Relaxed structures: SrInAlTe4

In SrInAlTe4, a fraction x of the Te atoms was replaced by Se. Every composition used one cell of 14 atoms with 8 of these sites, and the atoms and the lattice relaxed.

SrInAlTe4 (P4/nbm), relaxed in r2SCAN+D3(BJ)-ATM:
{"group": "P4/nbm", "origin": 2, "cell": {"a": 8.353, "c": 7.015}, "sites": [["Al", "2c", 0.25, 0.75, 0], ["In", "2d", 0.25, 0.75, 0.5], ["Sr", "2a", 0.25, 0.25, 0], ["Te", "8m", 0.0736, 0.5736, 0.2325]]}

Sr2In2Al2Te5Se3 (P1), relaxed in PBEsol:
14
Lattice="8.0591 0.0074 -0.0263 0.0074 8.0894 -0.0248 -0.022 -0.0206 6.7825" pbc="T T T"
Al 8.05 4.076 -0.039
Sr 0.084 8.037 0.03
Sr 4.055 4.097 0.055
Se 6.701 5.456 1.428
Se 2.659 6.732 1.476
Te 5.475 1.454 1.609
Te 1.483 2.593 1.594
In 7.946 4.098 3.297
In 3.873 0.01 3.402
Te 1.466 5.497 5.139
Te 5.461 6.6 5.134
Te 6.552 2.552 5.152
Se 2.599 1.331 5.291
Al 3.963 8.07 6.744

SrInAlTe2Se2 (Pnc2), relaxed in PBEsol:
{"group": "Pnc2", "cell": {"a": 6.72, "b": 8.029, "c": 7.996}, "sites": [["Al", "2a", 0, 0, 0.505], ["In", "2b", 0.5, 0, 0.521], ["Se", "4c", 0.2199, 0.6704, 0.1732], ["Sr", "2a", 0, 0, 0.9924], ["Te", "4c", 0.2413, 0.1809, 0.3175]]}

SrInAlTe2Se2 (Pnc2), relaxed in r2SCAN+D3(BJ)-ATM:
{"group": "Pnc2", "cell": {"a": 6.763, "b": 8.12, "c": 8.089}, "sites": [["Al", "2a", 0, 0, 0.505], ["In", "2b", 0.5, 0, 0.5203], ["Se", "4c", 0.2207, 0.6666, 0.17], ["Sr", "2a", 0, 0, 0.9926], ["Te", "4c", 0.2415, 0.178, 0.321]]}

SrInAlTeSe3 (Aem2), relaxed in PBEsol:
{"group": "Aem2", "cell": {"a": 6.636, "b": 11.107, "c": 11.146}, "sites": [["Al", "4c", 0.0028, 0.25, 0.252], ["In", "4c", 0.4868, 0.25, 0.761], ["Se", "4c", 0.2273, 0.25, 0.4232], ["Se", "8d", 0.219, 0.0775, 0.7504], ["Sr", "4a", 0, 0, 0.4961], ["Te", "4c", 0.251, 0.25, 0.067]]}

SrInAlSe4 (P4/nbm), relaxed in r2SCAN:
{"group": "P4/nbm", "origin": 2, "cell": {"a": 7.853, "c": 6.58}, "sites": [["Al", "2c", 0.25, 0.75, 0], ["In", "2d", 0.25, 0.75, 0.5], ["Se", "8m", 0.0798, 0.5798, 0.2277], ["Sr", "2a", 0.25, 0.25, 0]]}

SrInAlSe4 (P4/nbm), relaxed in r2SCAN+D3(BJ)-ATM:
{"group": "P4/nbm", "origin": 2, "cell": {"a": 7.79, "c": 6.553}, "sites": [["Al", "2c", 0.25, 0.75, 0], ["In", "2d", 0.25, 0.75, 0.5], ["Se", "8m", 0.0785, 0.5785, 0.2284], ["Sr", "2a", 0.25, 0.25, 0]]}
